Relaxed structures from a DFT study of B at the coincidence interface of Ru(0001) with N-terminated TiN(111)

They can include metastable forms and reference structures, such as a clean host or a free molecule. Learned potentials proposed many of the starting structures, and made any amorphous part.

A slab (BN52Ru96Ti39), relaxed in r2SCAN with the first 42 atoms held:
188
Lattice="10.8172 0 0 -5.4086 9.368 0 0 0 32.32" pbc="T T F"
Ti 9.144 0.447 12.426
Ti 2.055 4.119 12.426
Ti -0.004 6.265 12.419
Ti 2.906 6.959 12.419
Ti -2.037 8.423 12.426
Ti 0.85 9.132 12.419
Ti 4.148 1.972 12.506
Ti 7.049 2.635 12.461
Ti -0.861 3.333 12.506
Ti 4.997 4.84 12.461
Ti -2.885 5.514 12.461
Ti 5.874 7.683 12.506
Ti 1.251 1.207 12.551
N 6.66 4.33 13.327
N 5.814 1.442 13.391
N 8.689 2.129 13.389
N 3.739 3.672 13.389
N -1.234 5.041 13.391
N 4.582 6.506 13.391
N -3.267 7.187 13.389
N 2.965 0.698 13.546
N 0.834 2.946 13.546
N 1.654 5.78 13.539
N -0.399 7.939 13.539
N 2.498 8.637 13.539
N 5.362 9.345 13.546
Ru 1.289 4.349 15.199
Ru -1.455 8.971 15.199
Ru 3.919 9.037 15.199
Ru 2.671 1.917 15.264
Ru 5.382 1.933 15.306
Ru 8.087 2.047 15.318
Ru -0.074 2.081 15.264
Ru 3.969 4.234 15.318
Ru 6.66 4.33 15.319
Ru -1.444 4.422 15.306
Ru 2.573 6.64 15.287
Ru 5.222 6.634 15.306
Ru -2.895 6.707 15.318
Ru -0.114 6.713 15.287
Ru -4.252 8.99 15.264
Ru 1.293 9.004 15.287
B -2.91 5.531 6.154
N 6.853 4.516 6.434
N -1.501 5.126 6.439
N -3.261 6.954 6.438
N 2.901 0.708 6.488
N 5.84 1.507 6.477
N 8.767 2.148 6.544
N 0.824 2.906 6.49
N 3.772 3.61 6.479
N 1.613 5.753 6.47
N 4.555 6.486 6.541
N -0.409 7.966 6.534
N 2.504 8.658 6.477
N -5.359 9.338 6.487
Ti 5.458 3.194 7.187
Ti 0.359 4.575 7.206
Ti -3.711 8.828 7.206
Ti 4.59 0.312 7.274
Ti 7.485 0.947 7.276
Ti -0.36 1.646 7.287
Ti 2.503 2.41 7.263
Ti 3.272 5.272 7.265
Ti 1.275 7.463 7.266
Ti 4.146 8.195 7.284
Ti 8.378 3.677 7.49
Ti 6.072 6.063 7.493
Ti -1.532 6.858 7.486
N 4.161 1.93 8.744
N 2.076 4.09 8.737
N 5.005 4.802 8.749
N -0.01 6.244 8.739
N 9.174 0.466 8.776
N 1.252 1.202 8.764
N 7.078 2.667 8.75
N -0.826 3.374 8.757
N 2.893 6.973 8.757
N 5.845 7.689 8.757
N -2.088 8.412 8.756
N 0.847 9.157 8.757
N -2.913 5.53 8.903
Ti 2.925 0.733 9.931
Ti 5.829 1.453 9.912
Ti 0.821 2.873 9.935
Ti 3.728 3.629 9.902
Ti 6.675 4.337 9.947
Ti 1.643 5.792 9.907
Ti 2.483 8.65 9.917
Ti -5.392 9.345 9.944
Ti 8.765 2.122 9.967
Ti -1.238 5.051 9.967
Ti 4.538 6.514 9.96
Ti -3.309 7.206 9.97
Ti -0.381 7.951 9.958
N 4.577 0.254 11.141
N 7.493 0.959 11.131
N 5.399 3.124 11.104
N 8.333 3.834 11.127
N 0.429 4.564 11.141
N 3.319 5.286 11.125
N 6.23 6.021 11.125
N -1.649 6.742 11.145
N 1.257 7.455 11.149
N -0.393 1.685 11.178
N 2.498 2.399 11.157
N 4.157 8.175 11.151
N -3.743 8.908 11.174
Ru -0.104 0.438 17.337
Ru 2.594 0.419 17.336
Ru 5.295 0.414 17.347
Ru 8.016 0.431 17.336
Ru 1.262 2.766 17.336
Ru -0.085 5.107 17.346
Ru 2.602 5.105 17.335
Ru -1.46 7.457 17.336
Ru 1.25 7.453 17.333
Ru 3.949 7.47 17.345
Ru -1.437 2.776 17.364
Ru 3.951 2.75 17.364
Ru 6.664 2.775 17.373
Ru -2.814 5.112 17.373
Ru 5.309 5.104 17.373
Ru -4.173 7.465 17.364
Ru -0.096 1.992 19.491
Ru 2.604 1.981 19.491
Ru 5.314 1.984 19.485
Ru 8.015 1.994 19.484
Ru -1.454 4.337 19.484
Ru 1.257 4.327 19.472
Ru 3.958 4.322 19.484
Ru 6.659 4.33 19.495
Ru -2.813 6.672 19.484
Ru -0.105 6.672 19.466
Ru 2.604 6.669 19.466
Ru 5.3 6.668 19.484
Ru -4.165 9.015 19.491
Ru -1.459 9.01 19.472
Ru 1.252 9.016 19.466
Ru 3.954 9.02 19.471
Ru -0.104 0.426 21.64
Ru 2.603 0.426 21.64
Ru 5.306 0.424 21.637
Ru 8.011 0.424 21.632
Ru -1.453 2.769 21.634
Ru 1.249 2.771 21.64
Ru 3.953 2.768 21.634
Ru 6.659 2.768 21.639
Ru -2.806 5.113 21.639
Ru -0.1 5.114 21.637
Ru 2.598 5.113 21.632
Ru 5.304 5.112 21.638
Ru -4.16 7.455 21.634
Ru -1.452 7.456 21.632
Ru 1.249 7.453 21.626
Ru 3.951 7.454 21.636
Ru -0.104 1.988 23.771
Ru 2.6 1.988 23.771
Ru 5.304 1.988 23.768
Ru 8.01 1.988 23.768
Ru -1.455 4.33 23.768
Ru 1.248 4.33 23.766
Ru 3.951 4.33 23.768
Ru 6.657 4.331 23.77
Ru -2.808 6.674 23.768
Ru -0.104 6.673 23.767
Ru 2.599 6.672 23.767
Ru 5.304 6.673 23.769
Ru -4.16 9.015 23.771
Ru -1.456 9.014 23.766
Ru 1.249 9.014 23.767
Ru 3.952 9.014 23.766
Ru -0.102 0.427 25.817
Ru 2.601 0.429 25.816
Ru 5.308 0.425 25.814
Ru 8.01 0.426 25.814
Ru -1.454 2.77 25.813
Ru 1.248 2.769 25.816
Ru 3.953 2.768 25.813
Ru 6.658 2.768 25.812
Ru -2.806 5.113 25.812
Ru -0.102 5.115 25.814
Ru 2.6 5.112 25.813
Ru 5.304 5.112 25.812
Ru -4.16 7.454 25.813
Ru -1.454 7.454 25.814
Ru 1.249 7.453 25.811
Ru 3.95 7.452 25.814

A slab (BN52Ru95Ti39), relaxed in r2SCAN with the first 42 atoms held:
187
Lattice="10.8172 0 0 -5.4086 9.368 0 0 0 32.32" pbc="T T F"
Ti 9.144 0.447 12.426
Ti 2.055 4.119 12.426
Ti -0.004 6.265 12.419
Ti 2.906 6.959 12.419
Ti -2.037 8.423 12.426
Ti 0.85 9.132 12.419
Ti 4.148 1.972 12.506
Ti 7.049 2.635 12.461
Ti -0.861 3.333 12.506
Ti 4.997 4.84 12.461
Ti -2.885 5.514 12.461
Ti 5.874 7.683 12.506
Ti 1.251 1.207 12.551
N 6.66 4.33 13.327
N 5.814 1.442 13.391
N 8.689 2.129 13.389
N 3.739 3.672 13.389
N -1.234 5.041 13.391
N 4.582 6.506 13.391
N -3.267 7.187 13.389
N 2.965 0.698 13.546
N 0.834 2.946 13.546
N 1.654 5.78 13.539
N -0.399 7.939 13.539
N 2.498 8.637 13.539
N 5.362 9.345 13.546
Ru 1.289 4.349 15.199
Ru -1.455 8.971 15.199
Ru 3.919 9.037 15.199
Ru 2.671 1.917 15.264
Ru 5.382 1.933 15.306
Ru 8.087 2.047 15.318
Ru -0.074 2.081 15.264
Ru 3.969 4.234 15.318
Ru 6.66 4.33 15.319
Ru -1.444 4.422 15.306
Ru 2.573 6.64 15.287
Ru 5.222 6.634 15.306
Ru -2.895 6.707 15.318
Ru -0.114 6.713 15.287
Ru -4.252 8.99 15.264
Ru 1.293 9.004 15.287
N 0.007 0.009 6.517
N 2.911 0.729 6.518
N 5.824 1.448 6.506
N 8.743 2.166 6.507
N 0.835 2.884 6.517
N 3.744 3.607 6.507
N 6.659 4.33 6.499
N -1.245 5.048 6.505
N 1.667 5.767 6.503
N 4.581 6.494 6.506
N -3.326 7.216 6.507
N -0.417 7.935 6.503
N 2.502 8.655 6.503
Ti 1.251 7.452 7.243
Ti 4.575 0.246 7.26
Ti 7.489 0.969 7.253
Ti -0.415 1.687 7.272
Ti 2.5 2.409 7.272
Ti 5.41 3.131 7.252
Ti 8.322 3.848 7.252
Ti 0.421 4.567 7.26
Ti 3.334 5.292 7.253
Ti 6.245 6.011 7.252
Ti -1.662 6.728 7.253
Ti 4.165 8.177 7.26
Ti -3.741 8.893 7.272
N 9.162 0.487 8.803
N 1.251 1.207 8.825
N 4.157 1.929 8.804
N 7.078 2.651 8.794
N -0.827 3.363 8.804
N 2.08 4.084 8.803
N 4.997 4.807 8.794
N -2.913 5.531 8.793
N 0.001 6.249 8.787
N 2.918 6.972 8.788
N 5.832 7.698 8.805
N -2.081 8.418 8.803
N 0.834 9.137 8.788
Ti 0.008 0.006 9.946
Ti 2.912 0.732 9.946
Ti 5.809 1.436 9.916
Ti 8.737 2.157 9.917
Ti 0.832 2.884 9.946
Ti 3.739 3.617 9.917
Ti 6.66 4.33 9.888
Ti -1.226 5.04 9.916
Ti 1.672 5.783 9.905
Ti 4.578 6.513 9.916
Ti -3.315 7.215 9.917
Ti -0.405 7.922 9.905
Ti 2.485 8.652 9.905
N 4.578 0.24 11.143
N 7.492 0.962 11.126
N 5.406 3.124 11.11
N 8.33 3.847 11.11
N 0.425 4.572 11.142
N 3.327 5.293 11.126
N 6.242 6.018 11.11
N -1.657 6.735 11.126
N 1.251 7.452 11.138
N 4.159 8.178 11.142
N -0.404 1.688 11.176
N 2.495 2.4 11.176
N -3.747 8.902 11.177
Ru -0.104 0.44 17.335
Ru 2.595 0.419 17.336
Ru 5.296 0.415 17.345
Ru 8.017 0.431 17.346
Ru 1.261 2.766 17.339
Ru -0.084 5.107 17.345
Ru 2.603 5.105 17.337
Ru -1.46 7.457 17.336
Ru 1.251 7.452 17.332
Ru 3.949 7.467 17.346
Ru 3.954 2.75 17.366
Ru -1.435 2.777 17.364
Ru 6.665 2.776 17.374
Ru -2.812 5.113 17.375
Ru 5.311 5.103 17.372
Ru -4.172 7.465 17.365
Ru -0.096 1.996 19.499
Ru 2.607 1.983 19.492
Ru 5.319 1.988 19.492
Ru 8.019 1.993 19.484
Ru -1.451 4.337 19.487
Ru 1.259 4.328 19.473
Ru 3.96 4.323 19.486
Ru 6.661 4.33 19.497
Ru -2.811 6.675 19.488
Ru -0.104 6.67 19.463
Ru 2.607 6.67 19.474
Ru 5.305 6.667 19.483
Ru -4.16 9.016 19.49
Ru -1.459 9.011 19.471
Ru 1.253 9.016 19.464
Ru 3.958 9.021 19.469
Ru -0.094 0.437 21.623
Ru 2.607 0.425 21.636
Ru 5.303 0.434 21.617
Ru 8.015 0.427 21.635
Ru -1.455 2.768 21.642
Ru 1.25 2.773 21.643
Ru 3.961 2.769 21.637
Ru 6.669 2.765 21.648
Ru -2.802 5.114 21.645
Ru -0.098 5.116 21.635
Ru 2.602 5.12 21.634
Ru 5.309 5.114 21.636
Ru 1.25 7.448 21.613
Ru 3.958 7.449 21.624
Ru -4.161 7.461 21.64
Ru -1.443 7.461 21.638
Ru 1.256 9.017 23.733
Ru 3.954 9.02 23.736
Ru 8.017 1.947 23.797
Ru -0.101 1.997 23.769
Ru 2.605 1.991 23.769
Ru 5.311 1.997 23.767
Ru -1.453 4.339 23.772
Ru 1.257 4.331 23.767
Ru 3.953 4.331 23.768
Ru 6.663 4.339 23.776
Ru -2.804 6.688 23.761
Ru -0.097 6.668 23.774
Ru 2.604 6.673 23.762
Ru 5.307 6.667 23.776
Ru -4.16 9.025 23.78
Ru -1.447 9.024 23.776
B 2.594 9.233 25.43
Ru -0.096 0.43 25.81
Ru 2.606 0.429 25.811
Ru 5.316 0.427 25.806
Ru -1.449 2.815 25.812
Ru 1.276 2.785 25.823
Ru 3.936 2.784 25.818
Ru 6.667 2.809 25.811
Ru -2.8 5.146 25.81
Ru -0.107 5.087 25.811
Ru 2.604 5.11 25.817
Ru 5.319 5.085 25.811
Ru -4.164 7.455 25.814
Ru -1.442 7.456 25.815
Ru 1.247 7.486 25.809
Ru 3.959 7.487 25.811

A slab (N52Ru95Ti39), relaxed in r2SCAN with the first 42 atoms held:
186
Lattice="10.8172 0 0 -5.4086 9.368 0 0 0 32.32" pbc="T T F"
Ti 9.144 0.447 12.426
Ti 2.055 4.119 12.426
Ti -0.004 6.266 12.419
Ti 2.906 6.959 12.419
Ti -2.037 8.423 12.426
Ti 0.85 9.132 12.419
Ti 4.148 1.972 12.506
Ti 7.049 2.635 12.461
Ti -0.861 3.333 12.506
Ti 4.997 4.84 12.461
Ti -2.885 5.514 12.461
Ti 5.874 7.683 12.506
Ti 1.251 1.207 12.551
N 6.66 4.33 13.327
N 5.814 1.442 13.391
N 8.689 2.129 13.389
N 3.739 3.672 13.389
N -1.234 5.041 13.391
N 4.582 6.506 13.391
N -3.267 7.187 13.389
N 2.965 0.698 13.546
N 0.834 2.946 13.546
N 1.654 5.78 13.539
N -0.399 7.939 13.539
N 2.498 8.637 13.539
N 5.362 9.345 13.546
Ru 1.289 4.349 15.199
Ru -1.455 8.971 15.199
Ru 3.919 9.037 15.199
Ru 2.671 1.917 15.264
Ru 5.383 1.933 15.306
Ru 8.087 2.047 15.318
Ru -0.074 2.081 15.264
Ru 3.969 4.234 15.318
Ru 6.66 4.33 15.319
Ru -1.444 4.422 15.306
Ru 2.573 6.64 15.287
Ru 5.222 6.634 15.306
Ru -2.895 6.707 15.318
Ru -0.114 6.713 15.287
Ru -4.252 8.99 15.264
Ru 1.293 9.004 15.287
N 0.007 0.008 6.516
N 2.911 0.729 6.516
N 5.824 1.448 6.505
N 8.743 2.166 6.506
N 0.835 2.884 6.516
N 3.744 3.607 6.506
N 6.659 4.33 6.498
N -1.245 5.047 6.505
N 1.667 5.767 6.502
N 4.581 6.494 6.505
N -3.325 7.216 6.506
N -0.417 7.935 6.502
N 2.502 8.655 6.502
Ti 1.251 7.452 7.242
Ti 4.575 0.246 7.259
Ti 7.489 0.969 7.252
Ti -0.415 1.687 7.271
Ti 2.499 2.409 7.271
Ti 5.41 3.131 7.252
Ti 8.322 3.848 7.251
Ti 0.421 4.567 7.259
Ti 3.334 5.292 7.252
Ti 6.245 6.011 7.252
Ti -1.662 6.728 7.252
Ti 4.165 8.177 7.26
Ti -3.741 8.893 7.271
N 9.162 0.487 8.802
N 1.251 1.207 8.824
N 4.157 1.929 8.803
N 7.077 2.651 8.793
N -0.828 3.363 8.804
N 2.08 4.084 8.802
N 4.997 4.807 8.793
N -2.913 5.531 8.793
N 0.001 6.249 8.787
N 2.918 6.972 8.787
N 5.832 7.697 8.804
N -2.081 8.418 8.802
N 0.834 9.136 8.787
Ti 0.007 0.006 9.946
Ti 2.912 0.731 9.945
Ti 5.809 1.436 9.915
Ti 8.737 2.157 9.917
Ti 0.833 2.884 9.945
Ti 3.739 3.617 9.917
Ti 6.659 4.33 9.887
Ti -1.227 5.04 9.915
Ti 1.672 5.784 9.904
Ti 4.579 6.513 9.916
Ti -3.315 7.216 9.917
Ti -0.405 7.922 9.905
Ti 2.485 8.652 9.904
N 4.577 0.24 11.142
N 7.492 0.962 11.126
N 5.406 3.124 11.11
N 8.33 3.848 11.11
N 0.425 4.572 11.142
N 3.326 5.293 11.126
N 6.242 6.018 11.11
N -1.657 6.735 11.126
N 1.251 7.452 11.138
N 4.159 8.178 11.142
N -0.404 1.688 11.176
N 2.495 2.4 11.175
N -3.747 8.902 11.176
Ru -0.106 0.439 17.336
Ru 2.594 0.418 17.336
Ru 5.296 0.415 17.346
Ru 8.015 0.429 17.348
Ru 1.26 2.764 17.339
Ru -0.084 5.107 17.346
Ru 2.603 5.106 17.338
Ru -1.46 7.456 17.337
Ru 1.251 7.452 17.333
Ru 3.948 7.468 17.347
Ru 3.954 2.748 17.367
Ru -1.435 2.775 17.364
Ru 6.663 2.775 17.373
Ru -2.813 5.112 17.374
Ru 5.309 5.103 17.372
Ru -4.174 7.465 17.366
Ru -0.096 1.991 19.507
Ru 2.604 1.981 19.492
Ru 5.316 1.982 19.5
Ru 8.015 1.993 19.483
Ru -1.452 4.337 19.484
Ru 1.257 4.326 19.473
Ru 3.958 4.321 19.485
Ru 6.657 4.329 19.495
Ru -2.813 6.671 19.484
Ru -0.104 6.67 19.466
Ru 2.605 6.669 19.482
Ru 5.299 6.666 19.485
Ru -4.165 9.016 19.491
Ru -1.459 9.01 19.472
Ru 1.251 9.014 19.466
Ru 3.954 9.02 19.471
Ru -0.111 0.42 21.642
Ru 2.602 0.427 21.635
Ru 5.313 0.417 21.639
Ru 8.01 0.423 21.641
Ru -1.461 2.765 21.635
Ru 1.248 2.768 21.643
Ru 3.954 2.764 21.638
Ru 6.666 2.763 21.641
Ru -2.806 5.107 21.638
Ru -0.1 5.112 21.632
Ru 2.598 5.113 21.635
Ru 5.303 5.109 21.633
Ru -4.164 7.456 21.635
Ru -1.449 7.455 21.631
Ru 1.247 7.46 21.628
Ru 3.952 7.461 21.639
Ru -2.808 6.672 23.744
Ru 8.012 1.941 23.781
Ru -0.11 1.983 23.774
Ru 2.6 1.992 23.77
Ru 5.31 1.982 23.773
Ru -1.452 4.338 23.767
Ru 1.254 4.325 23.765
Ru 3.947 4.325 23.767
Ru 6.653 4.339 23.77
Ru -0.11 6.664 23.765
Ru 2.599 6.676 23.77
Ru 5.311 6.663 23.769
Ru -4.151 9.012 23.769
Ru -1.466 9.009 23.765
Ru 1.288 9.032 23.778
Ru 3.915 9.036 23.779
Ru -0.072 0.401 25.794
Ru 2.603 0.428 25.806
Ru 5.276 0.399 25.791
Ru -1.459 2.809 25.792
Ru 1.255 2.773 25.824
Ru 3.945 2.769 25.821
Ru 6.664 2.805 25.79
Ru -2.805 5.124 25.803
Ru -0.1 5.111 25.803
Ru 2.599 5.099 25.821
Ru 5.303 5.108 25.803
Ru -4.149 7.446 25.805
Ru -1.465 7.444 25.805
Ru 1.213 7.434 25.79
Ru 3.985 7.435 25.791

A slab (BN52Ru95Ti39), relaxed in r2SCAN with the first 42 atoms held:
187
Lattice="10.8172 0 0 -5.4086 9.368 0 0 0 32.32" pbc="T T F"
Ti 9.144 0.447 12.426
Ti 2.055 4.119 12.426
Ti -0.004 6.265 12.419
Ti 2.906 6.959 12.419
Ti -2.037 8.423 12.426
Ti 0.85 9.132 12.419
Ti 4.148 1.972 12.506
Ti 7.049 2.635 12.461
Ti -0.861 3.333 12.506
Ti 4.997 4.84 12.461
Ti -2.885 5.514 12.461
Ti 5.874 7.683 12.506
Ti 1.251 1.207 12.551
N 6.66 4.33 13.327
N 5.814 1.442 13.391
N 8.689 2.129 13.389
N 3.739 3.672 13.389
N -1.234 5.041 13.391
N 4.582 6.506 13.391
N -3.267 7.187 13.389
N 2.965 0.698 13.546
N 0.834 2.946 13.546
N 1.654 5.78 13.539
N -0.399 7.939 13.539
N 2.498 8.637 13.539
N 5.362 9.345 13.546
Ru 1.289 4.349 15.199
Ru -1.455 8.971 15.199
Ru 3.919 9.037 15.199
Ru 2.671 1.917 15.264
Ru 5.382 1.933 15.306
Ru 8.087 2.047 15.318
Ru -0.074 2.081 15.264
Ru 3.969 4.234 15.318
Ru 6.66 4.33 15.319
Ru -1.444 4.422 15.306
Ru 2.573 6.64 15.287
Ru 5.222 6.634 15.306
Ru -2.895 6.707 15.318
Ru -0.114 6.713 15.287
Ru -4.252 8.99 15.264
Ru 1.293 9.004 15.287
N 0.006 0.008 6.517
N 2.91 0.729 6.517
N 5.824 1.448 6.505
N 8.743 2.166 6.507
N 0.834 2.884 6.517
N 3.743 3.607 6.507
N 6.659 4.33 6.499
N -1.245 5.047 6.505
N 1.667 5.767 6.503
N 4.581 6.494 6.505
N -3.326 7.216 6.507
N -0.417 7.935 6.503
N 2.502 8.655 6.503
Ti 1.25 7.452 7.243
Ti 4.575 0.246 7.26
Ti 7.489 0.969 7.253
Ti -0.415 1.687 7.272
Ti 2.499 2.409 7.272
Ti 5.41 3.131 7.252
Ti 8.322 3.848 7.252
Ti 0.421 4.567 7.26
Ti 3.334 5.292 7.253
Ti 6.245 6.011 7.252
Ti -1.662 6.728 7.253
Ti 4.164 8.177 7.26
Ti -3.741 8.893 7.272
N 9.162 0.487 8.803
N 1.251 1.207 8.825
N 4.157 1.929 8.804
N 7.077 2.651 8.793
N -0.828 3.363 8.804
N 2.08 4.084 8.803
N 4.997 4.807 8.793
N -2.913 5.531 8.793
N 0.001 6.249 8.787
N 2.918 6.971 8.788
N 5.832 7.698 8.805
N -2.081 8.418 8.803
N 0.833 9.137 8.787
Ti 0.008 0.006 9.946
Ti 2.912 0.731 9.946
Ti 5.809 1.436 9.916
Ti 8.736 2.157 9.917
Ti 0.832 2.884 9.945
Ti 3.739 3.617 9.918
Ti 6.659 4.33 9.888
Ti -1.226 5.04 9.916
Ti 1.672 5.784 9.905
Ti 4.578 6.513 9.916
Ti -3.315 7.215 9.917
Ti -0.405 7.922 9.905
Ti 2.485 8.652 9.905
N 4.577 0.24 11.143
N 7.492 0.962 11.126
N 5.406 3.124 11.11
N 8.33 3.847 11.11
N 0.425 4.572 11.142
N 3.327 5.293 11.126
N 6.242 6.018 11.11
N -1.657 6.735 11.126
N 1.251 7.452 11.138
N 4.159 8.178 11.142
N -0.404 1.688 11.176
N 2.495 2.399 11.176
N -3.747 8.902 11.176
Ru -0.106 0.439 17.337
Ru 2.592 0.417 17.336
Ru 5.293 0.414 17.345
Ru 8.015 0.43 17.346
Ru 1.259 2.764 17.339
Ru -0.085 5.107 17.346
Ru 2.602 5.105 17.338
Ru -1.462 7.456 17.336
Ru 1.25 7.451 17.332
Ru 3.947 7.467 17.348
Ru 3.951 2.749 17.366
Ru -1.435 2.776 17.363
Ru 6.662 2.777 17.371
Ru -2.814 5.113 17.373
Ru 5.308 5.104 17.372
Ru -4.174 7.465 17.367
Ru -0.097 1.987 19.499
Ru 2.603 1.98 19.492
Ru 5.312 1.984 19.49
Ru 8.014 1.995 19.481
Ru -1.455 4.34 19.483
Ru 1.256 4.326 19.473
Ru 3.956 4.321 19.485
Ru 6.656 4.333 19.492
Ru -2.813 6.67 19.488
Ru -0.107 6.669 19.464
Ru 2.605 6.67 19.476
Ru 5.297 6.668 19.487
Ru -4.168 9.015 19.494
Ru -1.463 9.008 19.47
Ru 1.25 9.014 19.464
Ru 3.952 9.021 19.471
Ru -0.113 0.423 21.649
Ru 2.6 0.425 21.638
Ru 5.296 0.424 21.622
Ru 8.009 0.424 21.635
Ru -1.444 2.771 21.615
Ru 1.246 2.766 21.642
Ru 3.955 2.763 21.637
Ru 6.651 2.774 21.624
Ru -2.807 5.105 21.645
Ru -0.107 5.115 21.633
Ru 2.598 5.115 21.635
Ru 5.302 5.112 21.636
Ru 1.25 7.442 21.609
Ru -4.163 7.454 21.642
Ru -1.448 7.456 21.637
Ru 3.949 7.461 21.646
Ru 8.009 1.984 23.735
Ru 1.249 9.014 23.734
Ru -0.101 1.981 23.768
Ru 2.598 1.99 23.771
Ru 5.302 1.986 23.765
Ru -1.453 4.321 23.778
Ru 1.247 4.328 23.765
Ru 3.946 4.326 23.768
Ru 6.646 4.332 23.779
Ru -2.801 6.667 23.761
Ru -0.098 6.671 23.776
Ru 2.603 6.668 23.765
Ru 5.307 6.671 23.774
Ru -4.159 9.008 23.775
Ru -1.464 9.018 23.774
Ru 3.912 9.035 23.795
B 7.534 0.7 25.422
Ru -0.073 0.404 25.814
Ru 2.57 0.431 25.813
Ru 5.332 0.404 25.811
Ru -1.457 2.767 25.807
Ru 1.268 2.782 25.823
Ru 3.947 2.769 25.816
Ru 6.684 2.755 25.81
Ru -2.811 5.105 25.813
Ru -0.106 5.115 25.809
Ru 2.597 5.082 25.819
Ru 5.28 5.132 25.81
Ru -4.137 7.437 25.813
Ru 3.98 7.435 25.812
Ru -1.455 7.459 25.815
Ru 1.246 7.45 25.806
